Relaxed surfaces of GeAs3Ga4 (P-43m)

Miller indices refer to the conventional cell with roughly a = 5.7 Å. A slab's termination, or an adsorbate's site, needn't be the most stable one. Unless it was free, the lattice is the bulk crystal's, which may come from another functional.

A (110) slab (6 As, 8 Ga and 2 Ge atoms), relaxed in RPBE with the first 8 atoms held:
16
Lattice="5.8228 0 0 0 8.2347 0 0 0 20.1338" pbc="T T F"
As 0 0 9.046
Ga 4.38 2.076 9.046
Ge 0 4.117 9.046
Ga 4.38 6.158 9.046
Ga 1.443 0 11.123
As 2.911 2.059 11.105
Ga 1.443 4.117 11.087
As 2.911 6.176 11.105
As 3.166 2.056 6.821
As 3.166 6.179 6.821
Ga 1.945 0 7.468
Ga 1.906 4.117 7.487
Ga 4.705 2.276 12.792
Ga 4.705 5.959 12.792
Ge 5.582 0 13.01
As 0.286 4.117 13.489

A (110) slab (6 As, 8 Ga and 2 Ge atoms), relaxed in RPBE with the first 8 atoms held:
16
Lattice="5.8228 0 0 0 8.2347 0 0 0 20.1338" pbc="T T F"
As 3.166 2.056 5.571
As 3.166 6.179 5.571
Ga 1.945 0 6.218
Ga 1.906 4.117 6.237
As 0 0 7.796
Ga 4.38 2.076 7.796
Ge 0 4.117 7.796
Ga 4.38 6.158 7.796
Ga 1.393 0 9.938
As 2.856 2.072 9.869
Ga 1.31 4.117 9.934
As 2.856 6.162 9.869
Ga 4.629 2.274 11.569
Ga 4.629 5.961 11.569
Ge 5.514 0 11.807
As 0.194 4.117 12.312

A (110) slab with H added as an adsorbate (6 As, 8 Ga, 2 Ge and 1 H atoms), relaxed in RPBE with the first 8 atoms held:
17
Lattice="5.8228 0 0 0 8.2347 0 0 0 20.1338" pbc="T T F"
As 3.166 2.056 5.571
As 3.166 6.179 5.571
Ga 1.945 0 6.218
Ga 1.906 4.117 6.237
As 0 0 7.796
Ga 4.38 2.076 7.796
Ge 0 4.117 7.796
Ga 4.38 6.158 7.796
Ga 1.431 0 9.919
As 2.912 2.072 9.87
Ga 1.38 4.117 9.909
As 2.912 6.163 9.87
Ga 4.712 2.169 11.545
Ga 4.712 6.066 11.545
Ge 5.793 0 12
As 0.223 4.117 12.209
H 0.953 0 13.213

A (110) slab with H added as an adsorbate (6 As, 8 Ga, 2 Ge and 1 H atoms), relaxed in RPBE with the first 8 atoms held:
17
Lattice="5.8228 0 0 0 8.2347 0 0 0 20.1338" pbc="T T F"
As 3.166 2.056 5.571
As 3.166 6.179 5.571
Ga 1.945 0 6.218
Ga 1.906 4.117 6.237
As 0 0 7.796
Ga 4.38 2.076 7.796
Ge 0 4.117 7.796
Ga 4.38 6.158 7.796
Ga 1.516 4.117 9.819
As 2.93 2.006 9.879
As 2.93 6.229 9.879
Ga 1.322 0 10.002
Ga 4.738 1.754 11.564
Ga 4.738 6.48 11.564
As 5.702 4.117 11.787
Ge 0.432 0 12.483
H 0.807 4.117 13.006

A (110) slab with OH added as an adsorbate (6 As, 8 Ga, 2 Ge, 1 H and 1 O atoms), relaxed in RPBE with the first 8 atoms held:
18
Lattice="5.8228 0 0 0 8.2347 0 0 0 20.1338" pbc="T T F"
As 3.166 2.056 5.571
As 3.166 6.179 5.571
Ga 1.945 0 6.218
Ga 1.906 4.117 6.237
As 0 0 7.796
Ga 4.38 2.076 7.796
Ge 0 4.117 7.796
Ga 4.38 6.158 7.796
As 2.909 2.082 9.878
Ga 1.35 4.119 9.913
As 2.922 6.146 9.888
Ga 1.462 8.225 9.89
Ga 4.704 2.215 11.552
Ga 4.705 6.02 11.587
Ge 5.763 0.002 11.991
As 0.247 4.109 12.259
O 1.06 8.159 13.459
H 1.137 0.806 13.861

A (110) slab with OH added as an adsorbate (6 As, 8 Ga, 2 Ge, 1 H and 1 O atoms), relaxed in RPBE with the first 8 atoms held:
18
Lattice="5.8228 0 0 0 8.2347 0 0 0 20.1338" pbc="T T F"
As 3.166 2.056 5.571
As 3.166 6.179 5.571
Ga 1.945 0 6.218
Ga 1.906 4.117 6.237
As 0 0 7.796
Ga 4.38 2.076 7.796
Ge 0 4.117 7.796
Ga 4.38 6.158 7.796
Ga 1.424 0 9.921
As 2.899 2.077 9.871
Ga 1.345 4.117 9.92
As 2.899 6.158 9.871
Ga 4.671 2.22 11.569
Ga 4.671 6.015 11.569
Ge 5.753 0 12.024
As 0.24 4.117 12.254
H 1.88 0 13.397
O 0.925 0 13.573
